Relaxed crystal structures

ScOI (C2/m), relaxed in HSE06+D3:
{"group": "C2/m", "cell": {"a": 18.882, "b": 3.813, "c": 7.122, "beta": 93.58}, "sites": [["Sc", "4i", 0.1987, 0, 0.1175], ["Sc", "4i", 0.1999, 0, 0.6152], ["O", "4i", 0.2556, 0, 0.3723], ["O", "4i", 0.2556, 0, 0.8795], ["I", "4i", 0.0804, 0, 0.8432], ["I", "4i", 0.4005, 0, 0.6487]]}

YOI (P4/nmm), relaxed in HSE06+D3:
{"group": "P4/nmm", "origin": 2, "cell": {"a": 3.887, "c": 8.893}, "sites": [["Y", "2c", 0.25, 0.25, 0.1216], ["O", "2a", 0.75, 0.25, 0], ["I", "2c", 0.25, 0.25, 0.6689]]}

YSI (Pmmn), relaxed in HSE06+D3:
{"group": "Pmmn", "origin": 2, "cell": {"a": 5.304, "b": 4.128, "c": 8.797}, "sites": [["Y", "2b", 0.25, 0.75, 0.1249], ["S", "2a", 0.25, 0.25, 0.9236], ["I", "2a", 0.25, 0.25, 0.3725]]}

YSI (R-3m), relaxed in HSE06+D3:
{"group": "R-3m", "cell": {"a": 4.399, "c": 31.896}, "sites": [["Y", "6c", 0, 0, 0.3887], ["S", "6c", 0, 0, 0.3019], ["I", "6c", 0, 0, 0.117]]}

LaSeI (R-3m), relaxed in HSE06+D3:
{"group": "R-3m", "cell": {"a": 4.82, "c": 31.648}, "sites": [["La", "6c", 0, 0, 0.3938], ["Se", "6c", 0, 0, 0.2994], ["I", "6c", 0, 0, 0.1202]]}

YOAt (R-3m), relaxed in HSE06+D3:
{"group": "R-3m", "cell": {"a": 3.891, "c": 31.951}, "sites": [["Y", "6c", 0, 0, 0.3764], ["O", "6c", 0, 0, 0.3067], ["At", "6c", 0, 0, 0.1138]]}

LuOI (P4/nmm), relaxed in rev-vdW-DF2:
{"group": "P4/nmm", "origin": 2, "cell": {"a": 3.855, "c": 9.175}, "sites": [["Lu", "2c", 0.25, 0.25, 0.117], ["O", "2a", 0.75, 0.25, 0], ["I", "2c", 0.25, 0.25, 0.6774]]}

LuOAt (C2/m), relaxed in HSE06+D3:
{"group": "C2/m", "cell": {"a": 19.802, "b": 3.983, "c": 7.523, "beta": 93.93}, "sites": [["Lu", "4i", 0.1973, 0, 0.1167], ["Lu", "4i", 0.1984, 0, 0.614], ["O", "4i", 0.2551, 0, 0.3727], ["O", "4i", 0.2544, 0, 0.8788], ["At", "4i", 0.0754, 0, 0.84], ["At", "4i", 0.4023, 0, 0.6509]]}

YOAt (C2/m), relaxed in HSE06+D3:
{"group": "C2/m", "cell": {"a": 19.96, "b": 4.028, "c": 7.669, "beta": 94.07}, "sites": [["Y", "4i", 0.1967, 0, 0.1165], ["Y", "4i", 0.1977, 0, 0.6136], ["O", "4i", 0.2546, 0, 0.3728], ["O", "4i", 0.2537, 0, 0.8785], ["At", "4i", 0.0738, 0, 0.8389], ["At", "4i", 0.4027, 0, 0.6515]]}

LuOAt (P4/nmm), relaxed in HSE06+D3:
{"group": "P4/nmm", "origin": 2, "cell": {"a": 3.862, "c": 9.161}, "sites": [["Lu", "2c", 0.25, 0.25, 0.1142], ["O", "2a", 0.75, 0.25, 0], ["At", "2c", 0.25, 0.25, 0.671]]}

YSeF (Pmmn), relaxed in HSE06+D3:
{"group": "Pmmn", "origin": 2, "cell": {"a": 5.571, "b": 3.782, "c": 6.551}, "sites": [["Y", "2b", 0.25, 0.75, 0.1844], ["Se", "2a", 0.25, 0.25, 0.8525], ["F", "2a", 0.25, 0.25, 0.3493]]}
